Relaxed point defects in TaZr8C8Sb2Na (P31m)

Each is one defect in a periodic cell, named by the atoms that it adds and removes. Nearby atoms may have rearranged, and its site needn't be the most stable one. Unless it was free, the lattice is the bulk crystal's, which may come from another functional.

One interstitial He atom (C72HeNa9Sb18Ta9Zr72), relaxed in r2SCAN with the lattice free:
181
Lattice="0.0001 10.0146 0.0005 -8.6729 5.0072 0.0005 23.1271 0.0016 31.075" pbc="T T T"
Zr -2.889 1.67 -0.002
Zr -5.78 3.339 -0.002
Ta -8.671 5.008 -0.002
Ta -2.889 5.008 -0.002
Zr -5.78 6.677 -0.002
Zr -8.671 8.346 -0.001
Zr -2.889 8.346 -0.002
Ta -5.78 10.015 -0.002
Zr -8.671 11.684 -0.001
C -0.937 1.626 1.303
C -3.828 3.382 1.303
C -6.794 5.008 1.304
C -1.012 5.008 1.303
C -3.828 6.634 1.304
C -6.719 8.389 1.304
C -0.937 8.389 1.304
C -3.903 10.015 1.304
C -6.719 11.641 1.304
Zr 0.964 1.667 2.684
Zr -1.927 3.341 2.684
Zr -4.814 5.008 2.684
Zr 0.968 5.008 2.684
Zr -1.927 6.674 2.684
Zr -4.818 8.348 2.684
Zr 0.964 8.348 2.684
Zr -1.923 10.015 2.684
Zr -4.818 11.682 2.684
C 2.893 1.67 4.031
C 0.002 3.339 4.031
C -2.889 5.008 4.029
C 2.893 5.008 4.029
C 0.002 6.677 4.031
C -2.889 8.346 4.031
C 2.893 8.346 4.031
C 0.002 10.015 4.029
C -2.889 11.684 4.031
Zr 1.929 3.338 5.382
Zr -0.962 5.008 5.382
Zr -3.853 6.677 5.382
Zr 1.929 6.677 5.382
Zr -0.962 8.346 5.382
Zr -3.852 10.015 5.382
Zr 1.929 10.015 5.382
Zr -0.962 11.684 5.383
Zr -3.853 13.353 5.383
C 3.828 3.387 6.764
C 1.023 5.007 6.764
C -1.954 6.628 6.764
C 3.828 6.627 6.764
C 0.938 8.395 6.763
C -1.869 10.015 6.764
C 3.913 10.015 6.764
C 0.938 11.635 6.764
C -1.953 13.402 6.765
Zr 5.785 3.338 8.04
Ta 2.892 5.008 8.013
Zr 0.002 6.677 8.04
Zr 5.784 6.677 8.04
Zr 2.893 8.346 8.04
Ta 0.002 10.014 8.014
Ta 5.784 10.014 8.015
Zr 2.893 11.683 8.04
Zr 0.002 13.353 8.041
C 4.838 1.639 9.423
C 1.948 3.369 9.423
C -0.998 5.006 9.421
C 4.784 5.007 9.423
C 1.948 6.645 9.421
C -0.944 8.377 9.421
C 4.84 8.377 9.421
C 1.893 10.015 9.421
C -0.944 11.654 9.422
Zr 6.751 1.674 10.63
Zr 3.859 3.334 10.633
Zr 0.96 5.007 10.63
Zr 6.743 5.008 10.63
Zr 3.86 6.682 10.63
Zr 0.969 8.341 10.629
Zr 6.75 8.341 10.633
Zr 3.851 10.014 10.63
Zr 0.968 11.688 10.63
Sb 8.677 1.673 12.97
Sb 5.788 3.338 12.978
Sb 2.891 5.01 12.96
Sb 8.676 5.006 12.953
Sb 5.779 6.667 12.975
Sb 2.889 8.345 12.971
Sb 8.685 8.345 12.975
Sb 5.778 10.025 12.958
Sb 2.891 11.681 12.978
He 6.743 8.354 15.469
Na 10.605 1.665 15.552
Na 7.71 3.345 15.552
Na 4.814 5.004 15.55
Na 10.598 5.012 15.552
Na 7.775 6.566 15.56
Na 10.608 8.35 15.55
Na 4.686 8.351 15.56
Na 7.774 10.134 15.56
Na 4.819 11.686 15.551
Sb 11.553 3.341 18.106
Sb 8.678 5.002 18.124
Sb 5.777 6.671 18.1
Sb 11.565 6.68 18.096
Sb 8.684 8.349 18.1
Sb 5.778 10.024 18.118
Sb 11.566 10.015 18.114
Sb 8.679 11.696 18.106
Sb 5.782 13.355 18.096
Zr 13.489 3.336 20.442
Zr 10.608 5.012 20.444
Zr 7.707 6.684 20.442
Zr 13.488 6.685 20.439
Zr 10.599 8.343 20.439
Zr 7.716 10.017 20.442
Zr 13.497 10.017 20.439
Zr 10.6 11.689 20.444
Zr 7.705 13.35 20.444
C 15.401 3.373 21.652
C 12.565 5.009 21.651
C 9.618 6.647 21.651
C 15.402 6.647 21.651
C 12.51 8.38 21.653
C 9.672 10.017 21.651
C 15.457 10.018 21.651
C 12.511 11.656 21.651
C 9.62 13.386 21.65
Zr 14.456 1.672 23.031
Zr 11.566 3.341 23.034
Zr 11.566 6.681 23.031
Zr 8.674 8.348 23.031
Zr 14.453 8.348 23.031
Zr 8.673 11.685 23.034
Ta 8.673 5.011 23.06
Ta 14.456 5.01 23.055
Ta 11.567 10.014 23.056
C 16.411 1.622 24.308
C 13.519 3.389 24.309
C 10.544 5.009 24.307
C 16.328 5.01 24.309
C 13.52 6.631 24.309
C 10.629 8.396 24.31
C 16.412 8.397 24.307
C 13.436 10.017 24.31
C 10.629 11.638 24.308
Zr 18.311 1.673 25.689
Zr 15.419 3.341 25.688
Zr 12.529 5.01 25.689
Zr 18.31 5.009 25.689
Zr 15.418 6.678 25.689
Zr 12.529 8.348 25.69
Zr 18.31 8.348 25.691
Zr 15.418 10.017 25.69
Zr 12.529 11.686 25.69
C 17.347 3.341 27.041
C 14.456 5.01 27.043
C 11.565 6.679 27.041
C 17.347 6.679 27.041
C 14.456 8.348 27.041
C 11.565 10.017 27.043
C 17.347 10.017 27.044
C 14.456 11.686 27.042
C 11.564 13.355 27.042
Zr 19.275 3.343 28.388
Zr 16.38 5.009 28.387
Zr 13.494 6.676 28.388
Zr 19.276 6.676 28.388
Zr 16.384 8.35 28.388
Zr 13.489 10.017 28.388
Zr 19.272 10.017 28.388
Zr 16.384 11.684 28.388
Zr 13.494 13.357 28.388
C 21.176 3.384 29.768
C 18.361 5.01 29.769
C 15.394 6.635 29.769
C 21.176 6.635 29.769
C 18.285 8.391 29.769
C 15.47 10.017 29.769
C 21.252 10.017 29.769
C 18.286 11.643 29.769
C 15.394 13.399 29.769
